Relaxed surfaces of Zn2Ga2O5 (R3m)

Miller indices refer to the conventional cell with roughly a = 3.2 Å, c = 34.1 Å. A slab's termination, or an adsorbate's site, needn't be the most stable one. Unless it was free, the lattice is the bulk crystal's, which may come from another functional.

A (11-20) slab with H added as an adsorbate (10 Ga, 1 H, 25 O and 10 Zn atoms), relaxed in r2SCAN with the first 27 atoms held:
46
Lattice="5.5016 0 0 1.8339 11.2117 0 0 0 20.2927" pbc="T T F"
O 3.651 0.789 5.534
O 5.69 2.676 5.541
O 3.576 4.52 5.494
Ga 3.878 2.665 5.679
Zn 5.212 5.422 5.841
Zn 7.167 11.159 5.831
O 5.222 7.361 5.899
O 2.048 9.246 5.894
Ga 3.65 8.335 6.182
Zn 2.79 0.168 7.223
Ga 0.947 2.69 7.184
O 0.87 4.751 7.221
Zn 2.756 5.206 7.191
O 0.913 0.668 7.266
O 2.812 2.686 7.284
Ga 6.409 8.272 7.324
O 2.703 7.228 7.415
O 4.651 9.369 7.428
O 3.72 0.703 8.896
Ga 3.741 2.695 8.896
O 5.616 2.739 8.896
O 3.661 4.696 8.896
Zn 5.525 5.342 8.896
O 5.471 7.34 8.896
Ga 3.666 8.272 8.896
O 1.87 9.226 8.896
Zn 1.888 11.209 8.896
Ga 6.388 8.211 10.324
O 4.678 9.367 10.366
O 0.988 0.657 10.481
O 2.852 2.731 10.531
O 2.735 7.366 10.546
Zn 2.874 0.163 10.607
Ga 0.989 2.689 10.572
O 0.906 4.736 10.588
Zn 2.796 5.24 10.624
Ga 3.842 8.396 11.754
O 5.483 7.448 11.925
Zn 5.303 5.519 11.964
Zn 5.54 0.372 12.147
Ga 3.89 2.701 12.14
O 5.734 2.506 12.242
O 3.654 0.83 12.317
O 3.7 4.56 12.304
O 2.595 9.648 12.539
H 2.004 9.184 13.15

A (11-20) slab with H added as an adsorbate (10 Ga, 1 H, 25 O and 10 Zn atoms, net moment 1 μB), relaxed in r2SCAN with the first 27 atoms held:
46
Lattice="5.5016 0 0 1.8339 11.2117 0 0 0 20.2927" pbc="T T F"
O 3.651 0.789 5.534
O 5.69 2.676 5.541
O 3.576 4.52 5.494
Ga 3.878 2.665 5.679
Zn 5.212 5.422 5.841
Zn 7.167 11.159 5.831
O 5.222 7.361 5.899
O 2.048 9.246 5.894
Ga 3.65 8.335 6.182
Zn 2.79 0.168 7.223
Ga 0.947 2.69 7.184
O 0.87 4.751 7.221
Zn 2.756 5.206 7.191
O 0.913 0.668 7.266
O 2.812 2.686 7.284
Ga 6.409 8.272 7.324
O 2.703 7.228 7.415
O 4.651 9.369 7.428
O 3.72 0.703 8.896
Ga 3.741 2.695 8.896
O 5.616 2.739 8.896
O 3.661 4.696 8.896
Zn 5.525 5.342 8.896
O 5.471 7.34 8.896
Ga 3.666 8.272 8.896
O 1.87 9.226 8.896
Zn 1.888 11.209 8.896
Ga 6.431 8.28 10.386
O 4.598 9.327 10.374
O 0.96 0.675 10.467
O 2.824 2.738 10.5
O 2.761 7.295 10.457
Zn 2.807 0.102 10.594
Ga 0.97 2.685 10.574
O 0.899 4.695 10.568
Zn 2.766 5.263 10.596
O 5.514 7.308 11.818
Ga 3.837 8.252 11.792
O 1.702 9.528 11.836
Zn 5.275 5.436 11.935
Zn 5.325 0.347 11.985
Ga 3.81 2.712 12.124
O 5.644 2.493 12.205
O 3.499 0.869 12.319
O 3.638 4.561 12.299
H 6.806 9.113 12.616

A (11-20) slab (10 Ga, 25 O and 10 Zn atoms), relaxed in r2SCAN with the first 27 atoms held:
45
Lattice="5.5016 0 0 1.8339 11.2117 0 0 0 20.2927" pbc="T T F"
O 3.651 0.789 5.534
O 5.69 2.676 5.541
O 3.576 4.52 5.494
Ga 3.878 2.665 5.679
Zn 5.212 5.422 5.841
Zn 7.167 11.159 5.831
O 5.222 7.361 5.899
O 2.048 9.246 5.894
Ga 3.65 8.335 6.182
Zn 2.79 0.168 7.223
Ga 0.947 2.69 7.184
O 0.87 4.751 7.221
Zn 2.756 5.206 7.191
O 0.913 0.668 7.266
O 2.812 2.686 7.284
Ga 6.409 8.272 7.324
O 2.703 7.228 7.415
O 4.651 9.369 7.428
O 3.72 0.703 8.896
Ga 3.741 2.695 8.896
O 5.616 2.739 8.896
O 3.661 4.696 8.896
Zn 5.525 5.342 8.896
O 5.471 7.34 8.896
Ga 3.666 8.272 8.896
O 1.87 9.226 8.896
Zn 1.888 11.209 8.896
O 2.704 7.228 10.379
O 4.651 9.37 10.36
O 0.917 0.667 10.521
O 2.813 2.693 10.509
Ga 6.411 8.28 10.467
Zn 2.792 0.167 10.569
Ga 0.948 2.688 10.608
O 0.868 4.748 10.575
Zn 2.756 5.205 10.603
Ga 3.65 8.34 11.609
O 5.222 7.367 11.894
O 2.05 9.256 11.891
Zn 5.211 5.429 11.952
Zn 7.17 11.174 11.963
Ga 3.879 2.665 12.115
O 3.645 0.788 12.261
O 5.691 2.658 12.252
O 3.583 4.521 12.299
